Relaxed surfaces of Mg4ZnO5 (C2/m)

Miller indices refer to the conventional cell with roughly a = 10.0 Å, b = 3.0 Å, c = 7.4 Å, beta = 119.5°. A slab's termination, or an adsorbate's site, needn't be the most stable one. Unless it was free, the lattice is the bulk crystal's, which may come from another functional.

A (101) slab (16 Mg, 20 O and 4 Zn atoms), relaxed in r2SCAN:
40
Lattice="2.9842 0 0 0 14.9119 0 0 0 20.6784" pbc="T T F"
O 0 11.93 7.135
Zn 1.492 1.493 7.185
O 0 2.996 7.155
Mg 1.492 4.484 7.2
O 0 5.964 7.158
Mg 1.492 7.454 7.199
O 0 8.944 7.168
Mg 1.492 10.432 7.218
Mg 1.492 13.419 7.208
O 0 14.902 7.16
Mg 0 0.028 9.28
O 1.492 1.498 9.315
Mg 0 2.976 9.267
O 1.492 4.47 9.282
Mg 0 5.958 9.292
O 1.492 7.445 9.277
Mg 0 8.928 9.294
O 1.492 10.402 9.291
Zn 0 11.936 9.267
O 1.492 13.466 9.286
O 0 0.005 11.396
Mg 1.492 1.498 11.412
O 0 2.977 11.364
Mg 1.492 4.446 11.398
O 0 5.92 11.393
Zn 1.492 7.451 11.412
O 0 8.984 11.387
Mg 1.492 10.459 11.385
O 0 11.942 11.401
Mg 1.492 13.429 11.387
O 1.492 1.478 13.523
Zn 0 2.982 13.493
O 1.492 4.485 13.518
Mg 0 5.968 13.47
O 1.492 7.456 13.544
Mg 0 8.955 13.46
O 1.492 10.442 13.511
Mg 0 11.932 13.48
O 1.492 13.422 13.52
Mg 0 14.903 13.479

A (101) slab with H added as an adsorbate (1 H, 32 Mg, 40 O and 8 Zn atoms, net moment 0.3 μB), relaxed in r2SCAN with the first 40 atoms held:
81
Lattice="5.9683 0 0 0 14.9119 0 0 0 20.6784" pbc="T T F"
Zn 1.492 1.493 5.935
Zn 4.476 1.493 5.935
O 0 2.996 5.905
O 2.984 2.996 5.905
Mg 1.492 4.484 5.95
Mg 4.476 4.484 5.95
O 0 5.964 5.908
O 2.984 5.964 5.908
Mg 1.492 7.454 5.949
Mg 4.476 7.454 5.949
O 0 8.944 5.918
O 2.984 8.944 5.918
O 0 11.93 5.885
O 2.984 11.93 5.885
O 0 14.902 5.91
O 2.984 14.902 5.91
Mg 1.492 10.432 5.968
Mg 4.476 10.432 5.968
Mg 1.492 13.419 5.958
Mg 4.476 13.419 5.958
Mg 0 0.028 8.03
Mg 2.984 0.028 8.03
Mg 0 2.976 8.017
Mg 2.984 2.976 8.017
O 1.492 4.47 8.032
O 4.476 4.47 8.032
Mg 0 5.958 8.042
Mg 2.984 5.958 8.042
O 1.492 7.445 8.027
O 4.476 7.445 8.027
Mg 0 8.928 8.044
Mg 2.984 8.928 8.044
O 1.492 10.402 8.041
O 4.476 10.402 8.041
Zn 0 11.936 8.017
Zn 2.984 11.936 8.017
O 1.492 13.466 8.036
O 4.476 13.466 8.036
O 1.492 1.498 8.065
O 4.476 1.498 8.065
O 0.007 2.984 10.149
O 2.977 2.984 10.149
Mg 1.492 4.439 10.127
Zn 4.476 7.473 10.144
O 2.987 8.991 10.129
O 5.966 8.991 10.129
Mg 1.492 10.466 10.125
Mg 4.476 10.466 10.127
O 0 11.94 10.141
O 2.984 11.94 10.141
Mg 1.492 13.426 10.125
Mg 4.476 13.423 10.13
O 0.002 14.908 10.136
O 2.982 14.908 10.136
Mg 1.492 1.496 10.174
Mg 4.476 1.475 10.151
Mg 4.476 4.442 10.18
O 0.013 5.915 10.164
O 2.972 5.915 10.164
Zn 1.492 7.464 10.166
O 4.476 1.375 12.245
Mg 3.036 6.065 12.239
Mg 5.917 6.065 12.239
Mg 0.006 8.995 12.209
Mg 2.978 8.995 12.209
O 1.492 10.463 12.248
O 4.476 10.451 12.25
Mg 2.986 11.931 12.226
Mg 5.967 11.931 12.226
Mg 0.005 14.859 12.233
Mg 2.979 14.859 12.233
O 1.491 1.473 12.261
Zn 3.079 2.86 12.327
Zn 5.873 2.859 12.325
O 4.477 4.492 12.271
O 1.492 7.516 12.281
O 4.476 7.507 12.284
O 1.492 13.409 12.258
O 4.476 13.395 12.257
O 1.493 4.704 12.418
H 1.491 4.311 13.314

A (101) slab (32 Mg, 40 O and 8 Zn atoms), relaxed in HSE06+D4 with the first 40 atoms held:
80
Lattice="5.9683 0 0 0 14.9119 0 0 0 20.6784" pbc="T T F"
Zn 1.492 1.493 5.935
Zn 4.476 1.493 5.935
O 0 2.996 5.905
O 2.984 2.996 5.905
Mg 1.492 4.484 5.95
Mg 4.476 4.484 5.95
O 0 5.964 5.908
O 2.984 5.964 5.908
Mg 1.492 7.454 5.949
Mg 4.476 7.454 5.949
O 0 8.944 5.918
O 2.984 8.944 5.918
O 0 11.93 5.885
O 2.984 11.93 5.885
O 0 14.902 5.91
O 2.984 14.902 5.91
Mg 1.492 10.432 5.968
Mg 4.476 10.432 5.968
Mg 1.492 13.419 5.958
Mg 4.476 13.419 5.958
Mg 0 0.028 8.03
Mg 2.984 0.028 8.03
Mg 0 2.976 8.017
Mg 2.984 2.976 8.017
O 1.492 4.47 8.032
O 4.476 4.47 8.032
Mg 0 5.958 8.042
Mg 2.984 5.958 8.042
O 1.492 7.445 8.027
O 4.476 7.445 8.027
Mg 0 8.928 8.044
Mg 2.984 8.928 8.044
O 1.492 10.402 8.041
O 4.476 10.402 8.041
Zn 0 11.936 8.017
Zn 2.984 11.936 8.017
O 1.492 13.466 8.036
O 4.476 13.466 8.036
O 1.492 1.498 8.065
O 4.476 1.498 8.065
O 0 0.004 10.125
O 2.984 0.004 10.125
Mg 1.492 1.497 10.143
Mg 4.476 1.497 10.143
O 0 2.977 10.096
O 2.984 2.977 10.096
Mg 1.492 4.447 10.129
Mg 4.476 4.447 10.129
O 0 5.918 10.123
O 2.984 5.918 10.123
Zn 1.492 7.451 10.142
Zn 4.476 7.451 10.142
O 0 8.988 10.118
O 2.984 8.988 10.118
Mg 1.492 10.459 10.118
Mg 4.476 10.459 10.118
O 0 11.942 10.132
O 2.984 11.942 10.132
Mg 1.492 13.43 10.119
Mg 4.476 13.43 10.119
O 1.492 1.473 12.24
O 4.476 1.473 12.24
Zn 0 2.982 12.208
Zn 2.984 2.982 12.208
O 1.492 4.489 12.236
O 4.476 4.489 12.236
Mg 0 5.968 12.181
Mg 2.984 5.968 12.181
Mg 0 8.957 12.173
Mg 2.984 8.957 12.173
O 1.492 10.443 12.228
O 4.476 10.443 12.228
Mg 0 11.932 12.19
Mg 2.984 11.932 12.19
O 1.492 13.421 12.235
O 4.476 13.421 12.235
Mg 0 14.901 12.189
Mg 2.984 14.901 12.189
O 1.492 7.458 12.258
O 4.476 7.458 12.258

A (101) slab with H added as an adsorbate (1 H, 32 Mg, 40 O and 8 Zn atoms, net moment 1 μB), relaxed in HSE06+D4 with the first 40 atoms held:
81
Lattice="5.9683 0 0 0 14.9119 0 0 0 20.6784" pbc="T T F"
Zn 1.492 1.493 5.935
Zn 4.476 1.493 5.935
O 0 2.996 5.905
O 2.984 2.996 5.905
Mg 1.492 4.484 5.95
Mg 4.476 4.484 5.95
O 0 5.964 5.908
O 2.984 5.964 5.908
Mg 1.492 7.454 5.949
Mg 4.476 7.454 5.949
O 0 8.944 5.918
O 2.984 8.944 5.918
O 0 11.93 5.885
O 2.984 11.93 5.885
O 0 14.902 5.91
O 2.984 14.902 5.91
Mg 1.492 10.432 5.968
Mg 4.476 10.432 5.968
Mg 1.492 13.419 5.958
Mg 4.476 13.419 5.958
Mg 0 0.028 8.03
Mg 2.984 0.028 8.03
Mg 0 2.976 8.017
Mg 2.984 2.976 8.017
O 1.492 4.47 8.032
O 4.476 4.47 8.032
Mg 0 5.958 8.042
Mg 2.984 5.958 8.042
O 1.492 7.445 8.027
O 4.476 7.445 8.027
Mg 0 8.928 8.044
Mg 2.984 8.928 8.044
O 1.492 10.402 8.041
O 4.476 10.402 8.041
Zn 0 11.936 8.017
Zn 2.984 11.936 8.017
O 1.492 13.466 8.036
O 4.476 13.466 8.036
O 1.492 1.498 8.065
O 4.476 1.498 8.065
Mg 4.476 1.476 10.134
O 0.008 2.981 10.138
O 2.975 2.982 10.138
Mg 1.492 4.438 10.122
O 0.008 5.92 10.136
O 2.976 5.92 10.136
Zn 1.492 7.466 10.144
Zn 4.476 7.477 10.118
O 2.988 8.997 10.106
O 5.964 8.997 10.106
Mg 1.492 10.466 10.105
Mg 4.476 10.467 10.106
O 0 11.939 10.119
O 2.984 11.939 10.119
Mg 1.492 13.425 10.104
Mg 4.476 13.422 10.107
O 2.985 14.903 10.111
O 5.967 14.903 10.111
Mg 1.492 1.492 10.154
Mg 4.476 4.438 10.167
O 1.491 1.419 12.209
O 4.476 1.373 12.215
O 4.477 4.504 12.235
Mg 3.041 6.07 12.187
Mg 5.912 6.07 12.186
O 1.492 7.535 12.24
Mg 0.007 8.999 12.167
Mg 2.977 8.999 12.167
O 1.492 10.464 12.213
O 4.476 10.451 12.217
Mg 2.985 11.929 12.182
Mg 5.968 11.928 12.182
O 1.492 13.396 12.22
O 4.476 13.391 12.221
Mg 0.007 14.848 12.184
Mg 2.976 14.848 12.184
Zn 3.07 2.841 12.313
Zn 5.883 2.84 12.311
O 1.493 4.772 12.346
O 4.476 7.51 12.252
H 1.491 4.297 13.201

A (101) slab with H added as an adsorbate (1 H, 32 Mg, 40 O and 8 Zn atoms), relaxed in HSE06+D4 with the first 40 atoms held:
81
Lattice="5.9683 0 0 0 14.9119 0 0 0 20.6784" pbc="T T F"
Zn 1.492 1.493 5.935
Zn 4.476 1.493 5.935
O 0 2.996 5.905
O 2.984 2.996 5.905
Mg 1.492 4.484 5.95
Mg 4.476 4.484 5.95
O 0 5.964 5.908
O 2.984 5.964 5.908
Mg 1.492 7.454 5.949
Mg 4.476 7.454 5.949
O 0 8.944 5.918
O 2.984 8.944 5.918
O 0 11.93 5.885
O 2.984 11.93 5.885
O 0 14.902 5.91
O 2.984 14.902 5.91
Mg 1.492 10.432 5.968
Mg 4.476 10.432 5.968
Mg 1.492 13.419 5.958
Mg 4.476 13.419 5.958
Mg 0 0.028 8.03
Mg 2.984 0.028 8.03
Mg 0 2.976 8.017
Mg 2.984 2.976 8.017
O 1.492 4.47 8.032
O 4.476 4.47 8.032
Mg 0 5.958 8.042
Mg 2.984 5.958 8.042
O 1.492 7.445 8.027
O 4.476 7.445 8.027
Mg 0 8.928 8.044
Mg 2.984 8.928 8.044
O 1.492 10.402 8.041
O 4.476 10.402 8.041
Zn 0 11.936 8.017
Zn 2.984 11.936 8.017
O 1.492 13.466 8.036
O 4.476 13.466 8.036
O 1.492 1.498 8.065
O 4.476 1.498 8.065
Mg 4.476 1.47 10.129
O 0.009 2.984 10.131
O 2.975 2.984 10.131
Mg 1.492 4.438 10.099
O 0.015 5.909 10.15
O 2.969 5.909 10.15
Zn 1.492 7.467 10.146
Zn 4.476 7.477 10.125
O 2.987 8.994 10.111
O 5.965 8.994 10.111
Mg 1.492 10.467 10.108
Mg 4.476 10.467 10.11
O 0 11.941 10.124
O 2.984 11.941 10.124
Mg 1.492 13.426 10.107
Mg 4.476 13.422 10.111
O 0.002 14.909 10.119
O 2.982 14.909 10.119
Mg 1.492 1.493 10.154
Mg 4.476 4.443 10.159
O 4.476 1.377 12.215
O 1.492 1.479 12.235
O 4.477 4.487 12.242
Mg 3.037 6.068 12.205
Mg 5.916 6.068 12.205
O 1.492 7.518 12.247
Mg 0.006 8.998 12.175
Mg 2.978 8.998 12.175
O 1.492 10.463 12.219
O 4.476 10.451 12.221
Mg 2.986 11.931 12.188
Mg 5.967 11.931 12.188
O 1.492 13.411 12.227
O 4.476 13.395 12.226
Mg 0.005 14.855 12.195
Mg 2.979 14.855 12.195
Zn 3.08 2.858 12.278
Zn 5.872 2.858 12.277
O 4.476 7.505 12.252
O 1.492 4.703 12.438
H 1.492 4.379 13.353
